Relaxed structures: KNa2BP2

In KNa2BP2, every Na atom was replaced by Li, Rb or Cs. Each began in the structure of KNa2BP2, and the atoms and the lattice relaxed within its symmetry.

KNa2BP2 (I4/mmm), relaxed in r2SCAN (VASP):
{"group": "I4/mmm", "cell": {"a": 4.838, "c": 13.141}, "sites": [["B", "2b", 0, 0, 0.5], ["K", "2a", 0, 0, 0], ["Na", "4d", 0, 0.5, 0.25], ["P", "4e", 0, 0, 0.3658]]}

KNa2BP2 (I4/mmm), relaxed in r2SCANh (VASP):
{"group": "I4/mmm", "cell": {"a": 4.842, "c": 13.114}, "sites": [["B", "2b", 0, 0, 0.5], ["K", "2a", 0, 0, 0], ["Na", "4d", 0, 0.5, 0.25], ["P", "4e", 0, 0, 0.3657]]}

KLi2BP2 (I4/mmm), relaxed in r2SCAN (VASP):
{"group": "I4/mmm", "cell": {"a": 4.513, "c": 12.016}, "sites": [["B", "2b", 0, 0, 0.5], ["K", "2a", 0, 0, 0], ["Li", "4d", 0, 0.5, 0.25], ["P", "4e", 0, 0, 0.3534]]}

KLi2BP2 (I4/mmm), relaxed in r2SCANh (VASP):
{"group": "I4/mmm", "cell": {"a": 4.52, "c": 11.994}, "sites": [["B", "2b", 0, 0, 0.5], ["K", "2a", 0, 0, 0], ["Li", "4d", 0, 0.5, 0.25], ["P", "4e", 0, 0, 0.3534]]}

KRb2BP2 (I4/mmm), unstable to distortion according to a learned potential, relaxed in r2SCAN (VASP):
{"group": "I4/mmm", "cell": {"a": 5.289, "c": 15.266}, "sites": [["B", "2b", 0, 0, 0.5], ["K", "2a", 0, 0, 0], ["P", "4e", 0, 0, 0.3841], ["Rb", "4d", 0, 0.5, 0.25]]}

KRb2BP2 (I4/mmm), unstable to distortion according to a learned potential, relaxed in r2SCANh (VASP):
{"group": "I4/mmm", "cell": {"a": 5.292, "c": 15.235}, "sites": [["B", "2b", 0, 0, 0.5], ["K", "2a", 0, 0, 0], ["P", "4e", 0, 0, 0.384], ["Rb", "4d", 0, 0.5, 0.25]]}

KCs2BP2 (I4/mmm), unstable to distortion according to a learned potential, relaxed in r2SCAN (VASP):
{"group": "I4/mmm", "cell": {"a": 5.454, "c": 15.889}, "sites": [["B", "2b", 0, 0, 0.5], ["Cs", "4d", 0, 0.5, 0.25], ["K", "2a", 0, 0, 0], ["P", "4e", 0, 0, 0.3885]]}

KCs2BP2 (I4/mmm), unstable to distortion according to a learned potential, relaxed in r2SCANh (VASP):
{"group": "I4/mmm", "cell": {"a": 5.456, "c": 15.857}, "sites": [["B", "2b", 0, 0, 0.5], ["Cs", "4d", 0, 0.5, 0.25], ["K", "2a", 0, 0, 0], ["P", "4e", 0, 0, 0.3885]]}
